Relaxed structures: I4/mmm In(101) on Cmc21 Si2N2O(010)

9 cells of In(101) on 2 of Si2N2O(010), with [010] along [001]; the film is strained by +2.6% and −2.2% in the plane and +0.0% along its normal. The learned potential PET-MAD placed the film on the substrate, for up to three pairs of terminations. DFT then relaxed up to 6 Å on each side of the interface, with the rest of the substrate held and the rest of the film rigid, and the same atoms of each slab alone.

The strained slab of I4/mmm In(101) alone (In45), relaxed in r2SCAN+rVV10:
45
Lattice="-9.6977 0 0 -4.8488 -8.8743 0 0 0 24" pbc="T T F"
In -13.663 -8.088 6.637
In -10.431 -8.091 6.639
In -7.198 -8.087 6.635
In -12.043 -5.132 6.637
In -8.812 -5.131 6.637
In -5.578 -5.13 6.635
In -10.426 -2.171 6.636
In -7.194 -2.173 6.639
In -3.96 -2.173 6.637
In -10.665 -6.346 9.355
In -7.433 -6.345 9.354
In -4.2 -6.344 9.354
In -9.05 -3.387 9.355
In -5.817 -3.388 9.355
In -2.584 -3.387 9.354
In -7.437 -0.429 9.355
In -4.203 -0.43 9.355
In -0.972 -0.427 9.354
In -12.189 -7.468 12.004
In -8.956 -7.468 12.004
In -5.724 -7.468 12.004
In -10.572 -4.51 12.004
In -7.34 -4.51 12.004
In -4.107 -4.51 12.004
In -8.956 -1.552 12.004
In -5.724 -1.552 12.004
In -2.491 -1.552 12.004
In -13.799 -8.51 14.624
In -10.567 -8.51 14.624
In -7.334 -8.51 14.624
In -12.183 -5.552 14.624
In -8.95 -5.552 14.624
In -5.718 -5.552 14.624
In -10.567 -2.594 14.624
In -7.334 -2.594 14.624
In -4.102 -2.594 14.624
In -10.558 -6.59 17.317
In -7.325 -6.59 17.317
In -4.093 -6.59 17.317
In -8.942 -3.632 17.317
In -5.709 -3.632 17.317
In -2.477 -3.632 17.317
In -7.325 -0.674 17.317
In -4.093 -0.674 17.317
In -0.86 -0.674 17.317

The interface (In45N56O28Si56), relaxed in r2SCAN+rVV10:
185
Lattice="-9.6977 0 0 -4.8488 -8.8743 0 0 0 44.8" pbc="T T F"
O -11.606 -8.872 6.644
O -6.757 -8.872 6.644
N -8.96 -7.148 7.187
N -4.111 -7.148 7.187
N -8.959 -1.725 7.188
N -4.11 -1.725 7.188
Si -12.264 -7.533 7.317
Si -7.415 -7.533 7.317
Si -7.413 -1.339 7.314
Si -2.564 -1.339 7.314
N -11.347 -6.918 8.561
N -6.498 -6.918 8.561
N -6.497 -1.954 8.559
N -1.649 -1.954 8.559
Si -9.667 -7.328 8.695
Si -4.818 -7.328 8.695
Si -9.666 -1.543 8.695
Si -4.817 -1.543 8.695
O -14.429 -8.873 9.255
O -9.58 -8.873 9.255
O -11.83 -4.436 9.448
O -6.981 -4.436 9.448
Si -12.13 -5.982 9.801
Si -7.281 -5.982 9.801
Si -7.281 -2.89 9.802
Si -2.433 -2.89 9.802
N -8.947 -6.341 9.928
N -4.098 -6.341 9.928
N -8.948 -2.53 9.929
N -4.099 -2.53 9.929
N -11.372 -6.362 11.299
N -6.524 -6.362 11.299
N -6.523 -2.512 11.298
N -1.674 -2.512 11.298
Si -9.698 -6.002 11.443
Si -4.849 -6.002 11.443
Si -9.698 -2.872 11.444
Si -4.849 -2.872 11.444
O -9.451 -4.437 11.8
O -4.603 -4.437 11.8
O -7.019 0 12.184
O -2.17 0 12.184
Si -12.123 -7.306 12.524
Si -7.274 -7.306 12.524
Si -7.274 -1.568 12.524
Si -2.425 -1.568 12.524
N -8.948 -6.944 12.672
N -4.1 -6.944 12.672
N -8.948 -1.93 12.672
N -4.1 -1.93 12.672
N -11.373 -6.944 14.037
N -6.524 -6.944 14.037
N -6.524 -1.93 14.037
N -1.675 -1.93 14.037
Si -9.699 -7.306 14.184
Si -4.85 -7.306 14.184
Si -9.699 -1.568 14.184
Si -4.85 -1.568 14.184
O -9.443 0 14.525
O -4.594 0 14.525
O -11.867 -4.437 14.929
O -7.019 -4.437 14.929
Si -12.123 -6.005 15.269
Si -7.274 -6.005 15.269
Si -7.274 -2.869 15.269
Si -2.425 -2.869 15.269
N -8.948 -6.367 15.417
N -4.1 -6.367 15.417
N -8.949 -2.507 15.417
N -4.1 -2.507 15.417
N -11.373 -6.367 16.782
N -6.524 -6.367 16.782
N -6.524 -2.507 16.782
N -1.675 -2.507 16.782
Si -9.699 -6.005 16.929
Si -4.85 -6.005 16.929
Si -9.699 -2.869 16.929
Si -4.85 -2.869 16.929
O -9.443 -4.437 17.27
O -4.594 -4.437 17.27
O -7.019 0 17.673
O -2.17 0 17.673
Si -12.123 -7.306 18.014
Si -7.274 -7.306 18.014
Si -7.274 -1.568 18.014
Si -2.425 -1.568 18.014
N -8.948 -6.944 18.161
N -4.1 -6.944 18.161
N -8.948 -1.93 18.161
N -4.1 -1.93 18.161
N -11.373 -6.944 19.526
N -6.524 -6.944 19.526
N -6.524 -1.93 19.526
N -1.675 -1.93 19.526
Si -9.699 -7.306 19.674
Si -4.85 -7.306 19.674
Si -9.699 -1.568 19.674
Si -4.85 -1.568 19.674
O -9.44 -8.873 20.015
O -9.446 0 20.015
O -11.877 -4.431 20.374
O -7.007 -4.442 20.415
Si -12.125 -5.989 20.747
Si -7.276 -6.006 20.759
Si -7.267 -2.876 20.76
Si -2.428 -2.872 20.755
N -8.954 -6.353 20.895
N -4.103 -6.355 20.892
N -8.945 -2.514 20.899
N -4.099 -2.5 20.916
N -6.538 -6.372 22.279
N -11.379 -6.313 22.276
N -6.519 -2.529 22.282
N -1.678 -2.547 22.274
Si -9.702 -5.982 22.401
Si -4.869 -5.999 22.393
Si -9.697 -2.873 22.409
Si -4.852 -2.879 22.425
O -12.106 -8.862 22.738
O -9.418 -4.43 22.769
O -4.595 -4.444 22.753
O -2.302 -0.042 23.027
Si -12.157 -7.374 23.398
Si -7.28 -1.474 23.414
Si -7.28 -7.358 23.495
Si -2.419 -1.591 23.51
N -8.953 -6.916 23.634
N -4.113 -6.924 23.613
N -8.934 -1.938 23.632
N -4.088 -2.002 23.7
N -11.434 -7.353 24.938
N -6.54 -1.476 24.942
N -6.523 -7.172 25.011
N -1.64 -1.872 25.009
Si -9.768 -7.31 25.082
Si -4.849 -7.267 25.115
Si -9.675 -1.576 25.129
Si -4.874 -1.505 25.149
O -14.085 -8.858 25.509
O -9.153 -8.819 25.54
In -11.66 -3.626 26.307
In -12.022 -8.872 26.47
In -7.377 -7.813 26.917
In -3.89 -5.773 27.043
In -9.655 -5.686 27.171
In -8.787 -2.789 27.293
In -4.554 -2.72 27.453
In -6.723 -4.836 27.566
In -1.801 -1.308 28.426
In -6.811 -0.166 29.383
In -3.467 -6.092 29.887
In -10.071 -6.204 30.014
In -8.273 -2.948 30.247
In -4.895 -8.802 30.342
In -6.722 -6.097 30.322
In -5.121 -3.123 30.306
In -3.824 -0.072 30.285
In -11.513 -3.452 30.412
In -11.584 -7.045 32.907
In -8.352 -7.045 32.907
In -5.119 -7.045 32.907
In -9.968 -4.087 32.907
In -6.735 -4.087 32.907
In -3.503 -4.087 32.907
In -8.352 -1.129 32.907
In -5.119 -1.129 32.907
In -1.887 -1.129 32.907
In -13.195 -8.087 35.527
In -9.962 -8.087 35.527
In -6.73 -8.087 35.527
In -11.579 -5.129 35.527
In -8.346 -5.129 35.527
In -5.113 -5.129 35.527
In -9.962 -2.171 35.527
In -6.73 -2.171 35.527
In -3.497 -2.171 35.527
In -9.953 -6.167 38.22
In -6.721 -6.167 38.22
In -3.488 -6.167 38.22
In -8.337 -3.209 38.22
In -5.104 -3.209 38.22
In -1.872 -3.209 38.22
In -6.721 -0.251 38.22
In -3.488 -0.251 38.22
In -0.256 -0.251 38.22
